Relaxed structures from a DFT study of a free-standing 0.84 nm diameter [100] nanowire of RhSi (P213); 20 atoms per repeat

They can include metastable forms, forms that only their symmetry keeps from distorting, and reference structures, such as a clean host or a free molecule. Many lattices were held, and may come from another functional.

A wire (10 Rh and 10 Si atoms), relaxed in PBEsol:
20
Lattice="4.6857 0 0 0 18.4 0 0 -9.2 15.9349" pbc="T F F"
Rh 1.509 4.497 5.291
Si 0.635 2.26 5.434
Si 0.787 6.838 5.41
Si 3.853 4.418 5.888
Rh 2.995 2.216 6.109
Rh 3.134 6.744 6.106
Rh 0.785 5.852 7.548
Si 1.581 3.589 7.559
Si 1.806 8.168 7.623
Rh 0.649 1.355 7.656
Si 2.981 1.363 8.328
Rh 3.924 3.722 8.343
Rh 4.169 8.111 8.318
Si 3.099 5.955 8.381
Si 0.876 2.163 9.88
Rh 1.526 4.444 9.876
Si 0.676 6.787 9.91
Rh 3.223 2.242 10.522
Si 3.861 4.548 10.609
Rh 3.014 6.727 10.559

A wire (10 Rh and 10 Si atoms), relaxed in r2SCAN:
20
Lattice="4.6857 0 0 0 18.4 0 0 -9.2 15.9349" pbc="T F F"
Rh 1.475 4.496 5.281
Si 0.593 2.253 5.442
Si 0.795 6.85 5.413
Si 3.818 4.404 5.887
Rh 2.954 2.198 6.105
Rh 3.143 6.743 6.091
Si 1.556 3.586 7.56
Rh 0.794 5.865 7.56
Si 1.807 8.184 7.584
Rh 0.607 1.344 7.676
Si 2.943 1.352 8.316
Rh 3.899 3.746 8.329
Rh 4.17 8.138 8.312
Si 3.098 5.989 8.403
Si 0.98 2.126 9.889
Rh 1.534 4.419 9.893
Si 0.688 6.802 9.908
Rh 3.331 2.219 10.502
Si 3.868 4.557 10.604
Rh 3.028 6.729 10.594
